Relaxed structures: P2/c ScNbO4(010) on Immm Na2PtO2(011)

2 cells of ScNbO4(010) on 3 of Na2PtO2(011), with [10-1] along [31-1]; the film is strained by +2.4% and −2.6% in the plane and +0.7% along its normal. The learned potential PET-MAD placed the film on the substrate, for up to three pairs of terminations. DFT then relaxed up to 6 Å on each side of the interface, with the rest of the substrate held and the rest of the film rigid, and the same atoms of each slab alone.

The interface (30 Na, 16 Nb, 94 O, 15 Pt and 16 Sc atoms), relaxed in r2SCAN+rVV10:
171
Lattice="-4.7039 -5.1972 0 4.7039 -5.1972 0 0 0 56" pbc="T T F"
Na -3.136 -5.184 6.963
Na 0 -5.184 6.963
Na 3.136 -5.184 6.963
O -0.002 -8.884 7.585
O -1.57 -3.686 7.585
O 1.566 -3.686 7.585
Pt -1.571 -7.713 8.188
Pt 1.565 -7.713 8.188
Pt -0.003 -2.516 8.188
O -3.14 -6.527 8.774
O -0.004 -6.527 8.774
O 3.132 -6.527 8.774
Na -0.007 -10.159 9.536
Na -1.575 -4.961 9.536
Na 1.561 -4.961 9.536
Na -0.001 -7.19 10.96
Na -1.569 -1.993 10.96
Na 1.566 -1.993 10.96
O -1.568 -5.64 11.703
O 1.568 -5.64 11.703
O 0 -0.443 11.703
Pt -3.136 -4.449 12.281
Pt 0 -4.449 12.281
Pt 3.136 -4.449 12.281
O 0 -8.454 12.86
O -1.568 -3.257 12.86
O 1.568 -3.257 12.86
Na -1.568 -6.92 13.604
Na 1.568 -6.92 13.604
Na 0 -1.723 13.604
Na 0 -9.156 15.042
Na -1.568 -3.959 15.042
Na 1.568 -3.959 15.042
O -1.568 -7.622 15.786
O 1.568 -7.622 15.786
O 0 -2.425 15.786
Pt -3.136 -6.431 16.365
Pt 0 -6.43 16.365
Pt 3.136 -6.43 16.365
O -1.568 -5.239 16.943
O 1.568 -5.239 16.943
O 0 -0.042 16.943
Na -3.136 -3.705 17.688
Na 0 -3.705 17.688
Na 3.136 -3.705 17.688
Na -1.568 -5.941 19.125
Na 1.568 -5.941 19.125
Na 0 -0.744 19.125
O -3.136 -4.407 19.869
O 0 -4.407 19.869
O 3.136 -4.407 19.869
Pt 0 -8.412 20.448
Pt -1.568 -3.215 20.448
Pt 1.568 -3.215 20.448
O -1.566 -7.225 21.022
O 1.564 -7.235 21.034
O 0.002 -2.041 21.041
Na 3.13 -5.676 21.721
Na -3.141 -5.68 21.765
Na 0.01 -5.671 21.793
Na -1.553 -7.906 23.2
Na 1.522 -7.935 23.237
Na 0.027 -2.74 23.252
O 3.117 -6.302 23.825
O -3.081 -6.299 23.952
O -0.045 -6.312 23.996
Pt -0.004 -10.368 24.539
Pt 1.57 -5.166 24.563
Pt -1.581 -5.172 24.73
O 3.152 -4.021 25.091
O -3.209 -4.038 25.333
O 0.054 -4.156 25.576
Na -1.646 -2.362 25.684
Na 0.01 -7.548 25.847
Na 1.684 -2.459 25.792
O 1.143 -6.374 27.489
O -1.23 -8.131 27.604
O -3.587 -6.382 27.56
O -1.238 -2.916 27.701
Sc -0.042 -4.608 27.753
Sc -0.033 -9.893 27.885
Nb -2.384 -7.208 28.73
Nb 2.243 -7.212 28.734
O -1.343 -5.549 29.041
O 1.23 -3.707 29.039
O 1.186 -8.892 29.085
O 3.348 -5.568 29.076
O -1.416 -8.17 30.379
O -3.446 -6.264 30.351
O 1.236 -6.262 30.354
O -1.433 -2.977 30.401
Nb -2.421 -4.621 30.746
Nb 2.251 -4.607 30.73
Sc -0.074 -7.228 31.599
Sc -0.088 -2.005 31.582
O 1.031 -9.016 31.907
O -1.19 -5.447 31.902
O 3.497 -5.426 31.891
O 1.019 -3.801 31.896
O -1.201 -8.035 33.249
O 1.03 -6.401 33.249
O -1.201 -2.838 33.249
O 1.03 -1.204 33.249
Sc -0.086 -9.816 33.58
Sc -0.086 -4.619 33.58
Nb -2.438 -7.218 34.41
Nb 2.266 -7.218 34.41
O 1.23 -8.85 34.823
O -1.4 -5.587 34.824
O 3.304 -5.587 34.824
O 1.229 -3.653 34.823
O -1.4 -8.186 36.046
O -3.475 -6.251 36.046
O 1.229 -6.251 36.046
O -1.4 -2.988 36.046
Nb -2.438 -4.62 36.459
Nb 2.266 -4.62 36.459
Sc -0.086 -7.218 37.29
Sc -0.086 -2.021 37.29
O 1.03 -9 37.62
O -1.201 -5.436 37.62
O 3.502 -5.436 37.62
O 1.03 -3.803 37.62
O -1.201 -8.035 38.962
O 1.03 -6.401 38.962
O -1.201 -2.838 38.962
O 1.03 -1.204 38.962
Sc -0.086 -9.816 39.292
Sc -0.086 -4.619 39.292
Nb -2.438 -7.218 40.123
Nb 2.266 -7.218 40.123
O 1.23 -8.85 40.535
O -1.4 -5.587 40.536
O 3.304 -5.587 40.536
O 1.229 -3.653 40.535
O -1.4 -8.186 41.758
O -3.475 -6.251 41.759
O 1.229 -6.251 41.759
O -1.4 -2.988 41.758
Nb -2.438 -4.62 42.171
Nb 2.266 -4.62 42.171
Sc -0.086 -7.218 43.003
Sc -0.086 -2.021 43.003
O 1.03 -9 43.332
O -1.201 -5.436 43.333
O 3.502 -5.436 43.333
O 1.03 -3.803 43.332
O -1.203 -8.048 44.65
O 1.028 -6.388 44.65
O -1.203 -2.851 44.65
O 1.028 -1.191 44.65
Sc -0.085 -9.817 45.018
Sc -0.085 -4.62 45.018
Nb -2.436 -7.215 45.786
Nb 2.268 -7.215 45.786
O 1.215 -8.807 46.252
O -1.392 -5.622 46.252
O 3.312 -5.622 46.252
O 1.215 -3.61 46.252
O -1.371 -8.226 47.437
O -3.515 -6.195 47.434
O 1.189 -6.195 47.434
O -1.371 -3.029 47.437
Nb -2.445 -4.612 47.968
Nb 2.259 -4.612 47.968
Sc -0.091 -7.209 48.485
Sc -0.091 -2.012 48.485
O 1.132 -8.802 49.044
O -1.316 -5.619 49.043
O 3.388 -5.619 49.043
O 1.132 -3.605 49.044

The strained slab of P2/c ScNbO4(010) alone (16 Nb, 64 O and 16 Sc atoms), relaxed in r2SCAN+rVV10:
96
Lattice="-4.7039 -5.1972 0 4.7039 -5.1972 0 0 0 34.56" pbc="T T F"
O -1.32 -8.208 6.525
O -3.575 -6.209 6.525
O 1.129 -6.209 6.525
O -1.32 -3.011 6.525
Sc -0.095 -9.807 7.066
Sc -0.095 -4.61 7.066
Nb -2.448 -7.208 7.604
Nb 2.256 -7.208 7.604
O 1.18 -8.799 8.13
O -1.372 -5.618 8.13
O 3.332 -5.618 8.13
O 1.181 -3.601 8.13
O -1.4 -8.209 9.321
O -3.494 -6.209 9.321
O 1.209 -6.209 9.321
O -1.4 -3.012 9.321
Nb -2.447 -4.611 9.774
Nb 2.257 -4.611 9.774
Sc -0.095 -7.21 10.553
Sc -0.095 -2.013 10.553
O 1.02 -8.981 10.915
O -1.21 -5.438 10.915
O 3.494 -5.438 10.915
O 1.02 -3.784 10.915
O -1.21 -8.027 12.238
O 1.021 -6.393 12.238
O -1.21 -2.83 12.238
O 1.021 -1.196 12.238
Sc -0.095 -9.809 12.569
Sc -0.095 -4.611 12.569
Nb -2.447 -7.21 13.399
Nb 2.257 -7.21 13.399
O 1.22 -8.842 13.811
O -1.409 -5.579 13.812
O 3.295 -5.579 13.812
O 1.22 -3.645 13.811
O -1.409 -8.178 15.035
O -3.484 -6.244 15.035
O 1.22 -6.244 15.035
O -1.409 -2.981 15.035
Nb -2.447 -4.612 15.448
Nb 2.257 -4.612 15.448
Sc -0.095 -7.21 16.279
Sc -0.095 -2.013 16.279
O 1.021 -8.992 16.609
O -1.21 -5.429 16.609
O 3.493 -5.429 16.609
O 1.021 -3.795 16.609
O -1.21 -8.027 17.951
O 1.021 -6.393 17.951
O -1.21 -2.83 17.951
O 1.021 -1.196 17.951
Sc -0.095 -9.809 18.281
Sc -0.095 -4.611 18.281
Nb -2.447 -7.21 19.112
Nb 2.257 -7.21 19.112
O 1.22 -8.842 19.524
O -1.409 -5.579 19.525
O 3.295 -5.579 19.525
O 1.22 -3.645 19.524
O -1.409 -8.178 20.747
O -3.484 -6.244 20.747
O 1.22 -6.244 20.747
O -1.409 -2.981 20.747
Nb -2.447 -4.612 21.16
Nb 2.257 -4.612 21.16
Sc -0.095 -7.21 21.991
Sc -0.095 -2.013 21.991
O 1.021 -8.992 22.321
O -1.21 -5.429 22.321
O 3.493 -5.429 22.321
O 1.021 -3.795 22.321
O -1.212 -8.04 23.639
O 1.019 -6.38 23.638
O -1.212 -2.843 23.639
O 1.019 -1.183 23.638
Sc -0.094 -9.809 24.007
Sc -0.094 -4.612 24.007
Nb -2.445 -7.207 24.775
Nb 2.259 -7.207 24.775
O 1.206 -8.799 25.241
O -1.401 -5.614 25.24
O 3.303 -5.614 25.24
O 1.206 -3.602 25.241
O -1.38 -8.218 26.426
O -3.524 -6.188 26.422
O 1.18 -6.188 26.422
O -1.38 -3.021 26.426
Nb -2.454 -4.605 26.956
Nb 2.25 -4.605 26.956
Sc -0.1 -7.201 27.474
Sc -0.1 -2.004 27.474
O 1.123 -8.794 28.033
O -1.325 -5.611 28.032
O 3.379 -5.611 28.032
O 1.123 -3.597 28.033
